Relaxed structures from a DFT study of Ge in place of Zr at the 180° domain wall on (010) in polar orthorhombic (Pca21) ZrO2

They can include metastable forms and reference structures, such as a clean host or a free molecule. Learned potentials proposed many of the starting structures, and made any amorphous part.

The defect with the wall at one place (GeO176Zr87), relaxed in r2SCAN+rVV10:
264
Lattice="5.0826 5.2714 0 -5.0826 5.2714 0 0.0003 -0.0006 55.8337" pbc="T T T"
O -1.293 1.568 0.066
O -3.834 6.346 0.063
O 1.249 6.346 0.063
O -1.293 6.839 0.066
Zr 0.019 2.653 1.256
Zr -2.527 5.255 1.255
Zr 2.556 5.255 1.255
Zr 0.019 7.924 1.256
O 1.275 1.632 2.535
O -1.263 3.667 2.535
O -3.804 4.233 2.536
O 1.279 4.233 2.536
O -1.268 6.268 2.537
O 3.815 6.268 2.537
O 1.275 6.903 2.535
O -1.263 8.939 2.535
Zr -2.543 2.644 3.811
Zr 2.54 2.644 3.811
Zr -0.006 5.249 3.811
Zr -0.006 10.52 3.811
O -1.237 1.555 5.008
O -3.777 6.332 5.006
O 1.305 6.332 5.006
O -1.237 6.826 5.008
O 1.389 3.735 5.156
O -1.153 4.152 5.153
O 3.93 4.152 5.153
O 1.389 9.006 5.156
Zr 0.096 2.514 6.294
Zr -2.448 5.37 6.293
Zr 2.635 5.37 6.293
Zr 0.096 7.785 6.294
O -0.711 6.006 7.331
O 4.372 6.006 7.331
O -3.253 7.145 7.331
O 1.83 7.145 7.331
O -0.755 3.384 7.92
O -3.296 4.495 7.92
O 1.787 4.495 7.92
O -0.755 8.655 7.92
Zr -2.499 2.765 8.978
Zr 2.584 2.765 8.978
Zr 0.042 5.113 8.977
Zr 0.042 10.384 8.977
O -1.209 1.422 9.993
O -3.75 6.454 9.993
O 1.333 6.455 9.993
O -1.209 6.693 9.993
O 1.334 3.826 10.345
O -1.207 4.05 10.345
O 3.875 4.05 10.345
O 1.334 9.098 10.345
Zr 0.059 2.463 11.354
Zr -2.483 5.411 11.355
Zr 2.6 5.411 11.355
Zr 0.059 7.735 11.354
O -0.655 0.686 12.359
O -0.655 5.958 12.359
O -3.197 7.186 12.359
O 1.886 7.187 12.359
O -0.658 3.324 13.054
O -3.199 4.548 13.054
O 1.883 4.548 13.054
O -0.658 8.595 13.054
Zr -2.484 2.777 14.057
Zr 2.598 2.777 14.057
Zr 0.057 5.094 14.056
Zr 0.057 10.365 14.056
O -1.204 1.398 15.051
O -3.745 6.471 15.052
O 1.337 6.471 15.051
O -1.204 6.67 15.051
O 1.338 3.836 15.431
O -1.203 4.033 15.431
O 3.88 4.033 15.431
O 1.338 9.107 15.43
Zr 0.062 2.454 16.42
Zr -2.48 5.413 16.421
Zr 2.603 5.413 16.421
Zr 0.062 7.726 16.42
O -0.642 0.68 17.423
O -0.641 5.95 17.42
O -3.183 7.186 17.423
O 1.899 7.187 17.422
O -0.638 3.315 18.128
O -3.178 4.55 18.128
O 1.903 4.551 18.128
O -0.639 8.587 18.127
Zr -2.472 2.773 19.125
Zr 2.611 2.775 19.124
Zr 0.069 5.09 19.123
Zr 0.069 10.36 19.124
O -1.192 1.394 20.125
O -3.736 6.466 20.121
O 1.349 6.467 20.119
O -1.194 6.667 20.116
O 1.349 3.83 20.496
O -1.191 4.029 20.498
O 1.349 9.1 20.495
O -1.192 9.306 20.5
Zr 0.073 2.455 21.487
Zr -2.468 5.406 21.488
Zr 2.608 5.409 21.488
Zr 0.071 7.723 21.491
O -0.663 0.697 22.521
O -0.64 5.948 22.488
O -3.187 7.172 22.495
O 1.895 7.176 22.503
O -0.628 3.31 23.197
O -3.176 4.53 23.18
O 1.906 4.538 23.183
O -0.642 8.59 23.184
Zr -2.435 2.758 24.195
Zr 2.615 2.77 24.188
Zr 0.09 5.096 24.194
Zr 0.092 10.356 24.183
O -3.72 6.442 25.186
O 1.382 6.44 25.207
O -1.17 6.687 25.184
O -1.163 1.418 25.299
O 1.356 3.809 25.548
O 1.367 9.068 25.53
O -1.179 4.071 25.551
O 3.908 4.061 25.557
Zr 0.077 7.743 26.544
Zr 0.086 2.483 26.62
Zr -2.485 5.402 26.551
Zr 2.637 5.395 26.595
O -3.217 7.183 27.539
O -0.78 6.062 27.627
O 1.803 7.121 27.608
O 4.381 5.994 27.831
O -0.792 3.392 28.192
O 1.741 4.512 28.156
O -3.376 4.553 28.174
O -0.664 8.671 28.208
Ge 0.149 10.243 29.128
Zr -2.485 2.745 29.246
Zr 2.614 2.813 29.184
Zr 0.047 5.162 29.226
O -4.034 6.263 30.203
O 3.871 4.429 30.332
O 1.19 6.387 30.376
O -1.396 6.895 30.442
O 1.224 8.989 30.443
O 1.299 3.699 30.509
O -1.298 4.301 30.507
O -1.496 1.729 30.671
Zr -2.714 5.362 31.622
Zr -0.093 2.715 31.726
Zr 2.529 5.348 31.676
Zr -0.051 7.923 31.696
O -1.434 8.938 32.817
O 1.225 1.625 32.887
O -3.953 4.297 32.897
O 1.167 4.321 32.943
O -1.364 3.678 33.004
O -1.363 6.325 32.975
O 1.201 6.92 32.978
O 3.723 6.314 33.101
Zr 2.511 2.634 34.207
Zr -0.065 5.316 34.219
Zr -0.012 0.038 34.257
Zr 2.53 7.863 34.28
O 1.219 3.724 35.427
O 3.748 4.185 35.374
O 1.215 9.003 35.421
O -1.324 4.204 35.458
O -3.933 6.413 35.539
O 1.131 6.398 35.58
O -1.414 6.816 35.573
O -1.41 1.524 35.659
Zr -0.103 2.784 36.728
Zr -2.653 5.183 36.72
Zr 2.438 5.168 36.704
Zr -0.109 8.023 36.708
O 3.237 3.398 37.736
O 0.679 9.825 37.732
O -1.847 3.412 37.771
O 0.7 4.549 37.755
O 0.748 1.89 38.339
O -1.796 6.052 38.342
O 3.263 6.034 38.363
O 0.733 7.175 38.351
Zr -0.052 0.161 39.398
Zr -0.046 5.436 39.405
Zr -2.585 7.78 39.398
Zr 2.494 7.772 39.405
O 1.209 3.851 40.414
O -1.331 4.089 40.421
O 3.749 4.083 40.413
O 1.206 9.125 40.41
O -1.331 1.443 40.772
O -3.874 6.495 40.762
O 1.206 6.493 40.773
O -1.335 6.718 40.766
Zr -0.053 2.807 41.778
Zr -2.598 5.133 41.776
Zr 2.488 5.129 41.778
Zr -0.054 8.078 41.777
O -1.88 3.354 42.782
O 3.204 3.354 42.781
O 0.665 4.58 42.782
O 0.662 9.853 42.779
O 0.671 1.943 43.475
O -1.87 5.99 43.474
O 3.211 5.989 43.477
O 0.669 7.216 43.477
Zr -0.042 0.172 44.48
Zr -0.042 5.444 44.479
Zr -2.583 7.76 44.479
Zr 2.5 7.76 44.479
O 1.223 3.865 45.475
O -1.318 4.066 45.476
O 3.764 4.065 45.475
O 1.223 9.137 45.475
O -1.319 1.431 45.852
O -3.861 6.5 45.851
O 1.222 6.5 45.852
O -1.32 6.702 45.851
Zr -0.038 2.805 46.844
Zr -2.579 5.124 46.844
Zr 2.503 5.124 46.844
Zr -0.038 8.077 46.844
O -1.863 3.353 47.851
O 3.22 3.353 47.851
O -4.404 4.575 47.851
O 0.679 4.575 47.852
O 0.674 1.942 48.545
O -1.867 5.985 48.545
O 3.215 5.985 48.545
O 0.674 7.213 48.545
Zr -0.041 0.165 49.546
Zr -0.041 5.436 49.546
Zr -2.582 7.76 49.546
Zr 2.501 7.76 49.546
O 1.226 3.85 50.561
O -1.315 4.074 50.56
O 3.768 4.074 50.56
O 1.226 9.121 50.561
O -1.317 1.446 50.911
O -3.858 6.477 50.911
O 1.224 6.477 50.911
O -1.317 6.717 50.911
Zr -0.025 2.787 51.924
Zr -2.567 5.134 51.922
Zr 2.516 5.134 51.922
Zr -0.025 8.058 51.924
O -1.768 3.406 52.986
O -4.309 4.514 52.986
O 0.774 4.514 52.986
O -1.768 8.678 52.986
O 0.726 1.894 53.574
O -1.815 6.026 53.573
O 3.268 6.026 53.573
O 0.726 7.165 53.574
Zr -0.081 0.115 54.607
Zr -0.081 5.386 54.607
Zr -2.62 7.801 54.607
Zr 2.463 7.801 54.607
O 1.171 3.749 55.753
O -1.371 4.164 55.75
O 3.712 4.164 55.75
O 1.171 9.02 55.753
